Relaxed point defects in CsNbTeO6 (Ima2)

Each is one defect in a periodic cell, named by the atoms that it adds and removes. Nearby atoms may have rearranged, and its site needn't be the most stable one. Unless it was free, the lattice is the bulk crystal's, which may come from another functional.

One O vacancy (Cs8Nb8O47Te8), relaxed in r2SCAN:
71
Lattice="7.235 0 -7.4176 7.235 0 7.4176 -21.7051 -10.319 0" pbc="T T T"
Nb 1.953 -2.472 -5.509
Nb -9.048 -7.659 -5.448
O 3.287 -1.224 -5.173
O -10.432 -9.023 -5.065
O 1.615 -3.296 -3.887
Te -14.464 -10.314 -3.76
O -12.66 -9.588 -3.746
O -9.017 -7.06 -3.7
Cs -5.452 -6.435 -3.655
Cs -1.89 -3.906 -3.66
O 5.424 -0.716 -3.719
O 3.186 -1.33 -2.501
O -14.865 -9.077 -2.363
O -10.429 -9.073 -2.353
O -7.637 -9.077 -2.369
O 0.384 -1.283 -2.435
O 7.644 -1.277 -2.411
Nb 1.766 -2.567 -1.837
Nb -9.02 -7.794 -1.73
O -6.759 -4.023 -1.729
O 3.114 -3.955 -1.507
O -10.478 -6.476 -1.397
O -3.108 -6.376 -1.449
O 0.35 -3.882 -1.401
O -3.98 -3.837 -1.369
O -7.666 -6.441 -1.287
O -5.339 -5.983 -0.183
Te -3.617 -5.182 -0.066
O -9.106 -4.403 -0.125
O 1.812 -1.91 -0.114
Cs -1.709 -1.241 -0.076
Cs -12.632 -9.009 0.004
O -16.263 -8.379 0
O -9.063 -8.424 0.01
O 1.807 -5.86 -0.013
Te -7.17 -5.09 -0.026
Te -0.004 -5.146 -0.011
O -1.821 -4.427 0.025
O 8.738 -2.192 0.003
Cs 5.385 -1.191 -0.049
Cs -5.44 -9.035 0.069
O -10.43 -6.376 1.335
O -3.189 -6.407 1.337
O -4.15 -3.96 1.324
O 0.403 -3.851 1.316
O 3.195 -3.851 1.253
O -7.595 -6.47 1.395
O -0.394 -6.391 1.369
Nb -9.013 -7.618 1.938
Nb 1.836 -2.594 1.875
O 7.675 -1.221 2.242
O -7.652 -9.064 2.313
O -14.858 -9.027 2.311
O -10.461 -9.027 2.348
O 0.406 -1.269 2.297
O 3.201 -1.209 2.271
Te -14.478 -10.311 3.648
O 1.915 -3.228 3.616
O 5.427 -0.729 3.634
Te -10.824 -10.257 3.711
O -12.655 -9.612 3.668
O -9.037 -7.088 3.718
Cs -5.383 -6.453 3.749
Cs -1.809 -3.903 3.683
Te 3.615 0.001 3.695
O 3.196 -1.271 5.041
O -10.451 -9.084 5.136
Nb 1.747 -2.626 5.552
Nb -8.994 -7.787 5.666
O -7.598 -6.434 6.052
Te -3.617 -5.151 7.337
